Relaxed structures: P-3m1 Mg3Sb2(0001) on R-3m RbTmO2(10-14)

6 cells of Mg3Sb2(0001) on 4 of RbTmO2(10-14), with [1-100] along [20-2-1]; the film is strained by −0.5% and −4.2% in the plane and +1.5% along its normal. The learned potential PET-MAD placed the film on the substrate, for up to three pairs of terminations. DFT then relaxed up to 6 Å on each side of the interface, with the rest of the substrate held and the rest of the film rigid, and the same atoms of each slab alone.

The interface (72 Mg, 64 O, 32 Rb, 48 Sb and 32 Tm atoms), relaxed in r2SCAN+rVV10:
248
Lattice="0 7.5617 0 -13.6131 0 0 0 0 61.44" pbc="T T F"
Rb -11.904 4.292 6.678
Rb -8.501 4.292 6.678
Rb -5.098 4.292 6.678
Rb -1.694 4.292 6.678
O -10.213 6.624 6.993
O -6.81 6.624 6.993
O -3.406 6.624 6.993
O -0.003 6.624 6.993
Tm -11.913 0.462 7.268
Tm -8.509 0.462 7.268
Tm -5.106 0.462 7.268
Tm -1.703 0.462 7.268
O -10.211 2.032 7.376
O -6.808 2.032 7.376
O -3.405 2.032 7.376
O -0.001 2.032 7.376
O -11.912 0.632 9.453
O -8.509 0.632 9.453
O -5.105 0.632 9.453
O -1.702 0.632 9.453
Tm -10.21 2.183 9.66
Tm -6.807 2.183 9.66
Tm -3.404 2.183 9.66
Tm -0.001 2.183 9.66
Rb -13.611 5.848 9.661
Rb -10.207 5.848 9.661
Rb -6.804 5.848 9.661
Rb -3.401 5.848 9.661
O -11.913 3.636 9.949
O -8.509 3.636 9.949
O -5.106 3.636 9.949
O -1.703 3.636 9.949
O -10.21 2.214 12.015
O -6.807 2.214 12.015
O -3.403 2.214 12.015
O 0 2.214 12.015
Tm -11.912 3.684 12.27
Tm -8.508 3.684 12.27
Tm -5.105 3.684 12.27
Tm -1.702 3.684 12.27
Rb -11.912 7.465 12.27
Rb -8.508 7.465 12.27
Rb -5.105 7.465 12.27
Rb -1.702 7.465 12.27
O -10.21 5.154 12.526
O -6.807 5.154 12.526
O -3.403 5.154 12.526
O 0 5.154 12.526
O -11.912 3.746 14.533
O -8.508 3.746 14.533
O -5.105 3.746 14.533
O -1.702 3.746 14.533
Rb -10.21 1.435 14.788
Rb -6.807 1.435 14.788
Rb -3.403 1.435 14.788
Rb 0 1.435 14.788
Tm -10.21 5.216 14.788
Tm -6.807 5.216 14.788
Tm -3.403 5.216 14.788
Tm 0 5.216 14.788
O -11.912 6.686 15.044
O -8.508 6.686 15.044
O -5.105 6.686 15.044
O -1.702 6.686 15.044
O -10.21 5.277 17.051
O -6.807 5.277 17.051
O -3.403 5.277 17.051
O 0 5.277 17.051
Rb -11.912 2.967 17.306
Rb -8.508 2.967 17.306
Rb -5.105 2.967 17.306
Rb -1.702 2.967 17.306
Tm -11.912 6.748 17.306
Tm -8.508 6.748 17.306
Tm -5.105 6.748 17.306
Tm -1.702 6.748 17.306
O -10.21 0.656 17.562
O -6.807 0.656 17.562
O -3.403 0.656 17.562
O 0 0.656 17.562
O -11.912 6.809 19.569
O -8.508 6.809 19.569
O -5.105 6.809 19.569
O -1.702 6.809 19.569
Tm -10.21 0.718 19.824
Tm -6.807 0.718 19.824
Tm -3.403 0.718 19.824
Tm 0 0.718 19.824
Rb -10.21 4.498 19.824
Rb -6.807 4.498 19.824
Rb -3.403 4.498 19.824
Rb 0 4.498 19.824
O -11.912 2.188 20.08
O -8.508 2.188 20.08
O -5.105 2.188 20.08
O -1.702 2.188 20.08
O -13.606 0.809 22.093
O -10.216 0.809 22.093
O -6.796 0.783 22.072
O -3.413 0.783 22.073
Rb -5.104 6.011 22.226
Tm -5.105 2.203 22.263
Tm -8.53 2.236 22.354
Tm -1.679 2.236 22.354
Tm -11.911 2.252 22.395
Rb -8.55 6.093 22.437
Rb -1.658 6.093 22.439
O -6.783 3.665 22.587
O -3.426 3.665 22.587
Rb -11.911 6.165 22.609
O -10.2 3.771 22.689
O -0.009 3.771 22.69
O -8.502 2.356 24.538
O -1.706 2.356 24.539
O -11.911 2.384 24.616
O -5.104 5.159 24.656
Tm -6.747 3.782 24.75
Tm -3.462 3.781 24.75
Rb -6.809 7.534 24.829
Rb -3.401 7.534 24.829
O -5.104 2.222 24.935
Tm -10.164 3.761 24.889
Tm -0.044 3.76 24.89
O -11.911 5.172 25.314
O -8.353 5.169 25.34
O -1.855 5.169 25.34
Rb -10.12 0.262 25.552
Rb -0.086 0.261 25.55
Mg -5.104 1.829 26.987
Mg -11.91 5.222 27.277
Mg -7.814 5.396 27.265
Mg -2.393 5.396 27.265
Sb -5.103 4.346 28.012
Sb -7.122 0.334 28.318
Sb -3.085 0.334 28.318
Sb -9.759 3.908 28.429
Sb -0.447 3.909 28.429
Sb -11.91 0.033 28.701
Mg -9.506 1.307 29.074
Mg -0.701 1.309 29.072
Mg -6.834 2.867 29.882
Mg -3.375 2.864 29.885
Mg -5.103 6.587 29.957
Mg -11.91 2.828 30.185
Mg -9.832 6.065 30.356
Mg -0.38 6.067 30.356
Sb -7.381 5.042 31.837
Sb -2.831 5.042 31.837
Sb -9.656 1.231 31.941
Sb -0.556 1.231 31.94
Sb -5.106 1.281 31.891
Sb -11.913 5.006 32.04
Mg -11.913 0.035 32.941
Mg -7.375 0.035 32.941
Mg -2.837 0.035 32.941
Mg -9.644 3.816 32.941
Mg -5.106 3.816 32.941
Mg -0.569 3.816 32.941
Mg -9.643 1.236 34.838
Mg -5.105 1.236 34.838
Mg -0.568 1.236 34.838
Mg -11.912 5.017 34.838
Mg -7.374 5.017 34.838
Mg -2.837 5.017 34.838
Sb -11.912 0.019 35.886
Sb -7.374 0.019 35.886
Sb -2.836 0.019 35.886
Sb -9.643 3.8 35.886
Sb -5.105 3.8 35.886
Sb -0.568 3.8 35.886
Mg -11.912 2.526 37.545
Mg -7.375 2.526 37.545
Mg -2.837 2.526 37.545
Mg -9.643 6.307 37.545
Mg -5.106 6.307 37.545
Mg -0.568 6.307 37.545
Sb -9.644 1.252 39.204
Sb -5.106 1.252 39.204
Sb -0.569 1.252 39.204
Sb -11.913 5.033 39.204
Sb -7.375 5.033 39.204
Sb -2.838 5.033 39.204
Mg -11.913 0.035 40.252
Mg -7.375 0.035 40.252
Mg -2.837 0.035 40.252
Mg -9.644 3.816 40.252
Mg -5.106 3.816 40.252
Mg -0.569 3.816 40.252
Mg -9.643 1.236 42.149
Mg -5.105 1.236 42.149
Mg -0.568 1.236 42.149
Mg -11.912 5.017 42.149
Mg -7.374 5.017 42.149
Mg -2.837 5.017 42.149
Sb -11.912 0.019 43.197
Sb -7.374 0.019 43.197
Sb -2.836 0.019 43.197
Sb -9.643 3.8 43.197
Sb -5.105 3.8 43.197
Sb -0.568 3.8 43.197
Mg -11.912 2.526 44.856
Mg -7.375 2.526 44.856
Mg -2.837 2.526 44.856
Mg -9.643 6.307 44.856
Mg -5.106 6.307 44.856
Mg -0.568 6.307 44.856
Sb -9.644 1.252 46.516
Sb -5.106 1.252 46.516
Sb -0.569 1.252 46.516
Sb -11.913 5.033 46.516
Sb -7.375 5.033 46.516
Sb -2.838 5.033 46.516
Mg -11.913 0.035 47.564
Mg -7.375 0.035 47.564
Mg -2.837 0.035 47.564
Mg -9.644 3.816 47.564
Mg -5.106 3.816 47.564
Mg -0.569 3.816 47.564
Mg -9.643 1.236 49.46
Mg -5.105 1.236 49.46
Mg -0.568 1.236 49.46
Mg -11.912 5.017 49.46
Mg -7.374 5.017 49.46
Mg -2.837 5.017 49.46
Sb -11.911 0.016 50.506
Sb -7.373 0.016 50.506
Sb -2.835 0.016 50.506
Sb -9.642 3.797 50.506
Sb -5.104 3.797 50.506
Sb -0.567 3.797 50.506
Mg -11.903 2.516 52.127
Mg -7.366 2.516 52.127
Mg -2.828 2.516 52.127
Mg -9.635 6.296 52.127
Mg -5.097 6.296 52.127
Mg -0.559 6.296 52.127
Sb -9.647 1.208 53.867
Sb -5.109 1.208 53.867
Sb -0.571 1.208 53.867
Sb -11.916 4.989 53.867
Sb -7.378 4.989 53.867
Sb -2.84 4.989 53.867
Mg -9.647 3.775 54.695
Mg -5.109 3.775 54.695
Mg -0.571 3.775 54.695
Mg -11.916 7.556 54.695
Mg -7.378 7.556 54.695
Mg -2.84 7.556 54.695

The strained slab of P-3m1 Mg3Sb2(0001) alone (72 Mg and 48 Sb atoms), relaxed in r2SCAN+rVV10:
120
Lattice="0 7.5617 0 -13.6131 0 0 0 0 40.32" pbc="T T F"
Mg -9.649 1.302 6.665
Mg -5.111 1.302 6.665
Mg -0.573 1.302 6.665
Mg -11.917 5.083 6.665
Mg -7.38 5.083 6.665
Mg -2.842 5.083 6.665
Sb -11.917 0.088 7.465
Sb -7.379 0.088 7.465
Sb -2.841 0.088 7.465
Sb -9.648 3.869 7.465
Sb -5.11 3.869 7.465
Sb -0.573 3.869 7.465
Mg -11.915 2.543 9.204
Mg -7.377 2.543 9.204
Mg -2.839 2.543 9.204
Mg -9.646 6.324 9.204
Mg -5.108 6.324 9.204
Mg -0.571 6.324 9.204
Sb -9.647 1.259 10.852
Sb -5.109 1.259 10.852
Sb -0.572 1.259 10.852
Sb -11.916 5.04 10.852
Sb -7.378 5.04 10.852
Sb -2.84 5.04 10.852
Mg -11.916 0.04 11.895
Mg -7.378 0.04 11.895
Mg -2.84 0.04 11.895
Mg -9.647 3.821 11.895
Mg -5.109 3.821 11.895
Mg -0.572 3.821 11.895
Mg -9.646 1.241 13.791
Mg -5.108 1.241 13.791
Mg -0.571 1.241 13.791
Mg -11.915 5.022 13.791
Mg -7.377 5.022 13.791
Mg -2.84 5.022 13.791
Sb -11.915 0.024 14.84
Sb -7.377 0.024 14.84
Sb -2.839 0.024 14.84
Sb -9.646 3.805 14.84
Sb -5.108 3.805 14.84
Sb -0.571 3.805 14.84
Mg -11.915 2.531 16.498
Mg -7.378 2.531 16.498
Mg -2.84 2.531 16.498
Mg -9.646 6.312 16.498
Mg -5.109 6.312 16.498
Mg -0.571 6.312 16.498
Sb -9.647 1.257 18.158
Sb -5.11 1.257 18.158
Sb -0.572 1.257 18.158
Sb -11.916 5.038 18.158
Sb -7.378 5.038 18.158
Sb -2.841 5.038 18.158
Mg -11.916 0.04 19.206
Mg -7.378 0.04 19.206
Mg -2.84 0.04 19.206
Mg -9.647 3.821 19.206
Mg -5.109 3.821 19.206
Mg -0.572 3.821 19.206
Mg -9.646 1.241 21.103
Mg -5.108 1.241 21.103
Mg -0.571 1.241 21.103
Mg -11.915 5.022 21.103
Mg -7.377 5.022 21.103
Mg -2.84 5.022 21.103
Sb -11.915 0.024 22.151
Sb -7.377 0.024 22.151
Sb -2.839 0.024 22.151
Sb -9.646 3.805 22.151
Sb -5.108 3.805 22.151
Sb -0.571 3.805 22.151
Mg -11.915 2.531 23.81
Mg -7.378 2.531 23.81
Mg -2.84 2.531 23.81
Mg -9.646 6.312 23.81
Mg -5.109 6.312 23.81
Mg -0.571 6.312 23.81
Sb -9.647 1.257 25.469
Sb -5.11 1.257 25.469
Sb -0.572 1.257 25.469
Sb -11.916 5.038 25.469
Sb -7.378 5.038 25.469
Sb -2.841 5.038 25.469
Mg -11.916 0.04 26.517
Mg -7.378 0.04 26.517
Mg -2.84 0.04 26.517
Mg -9.647 3.821 26.517
Mg -5.109 3.821 26.517
Mg -0.572 3.821 26.517
Mg -9.646 1.241 28.414
Mg -5.108 1.241 28.414
Mg -0.571 1.241 28.414
Mg -11.915 5.022 28.414
Mg -7.377 5.022 28.414
Mg -2.84 5.022 28.414
Sb -11.914 0.021 29.46
Sb -7.376 0.021 29.46
Sb -2.838 0.021 29.46
Sb -9.645 3.801 29.46
Sb -5.107 3.801 29.46
Sb -0.57 3.801 29.46
Mg -11.906 2.52 31.08
Mg -7.369 2.52 31.08
Mg -2.831 2.52 31.08
Mg -9.638 6.301 31.08
Mg -5.1 6.301 31.08
Mg -0.562 6.301 31.08
Sb -9.65 1.213 32.821
Sb -5.112 1.213 32.821
Sb -0.574 1.213 32.821
Sb -11.919 4.994 32.821
Sb -7.381 4.994 32.821
Sb -2.843 4.994 32.821
Mg -9.65 3.78 33.648
Mg -5.112 3.78 33.648
Mg -0.574 3.78 33.648
Mg -11.919 7.561 33.648
Mg -7.381 7.561 33.648
Mg -2.843 7.561 33.648
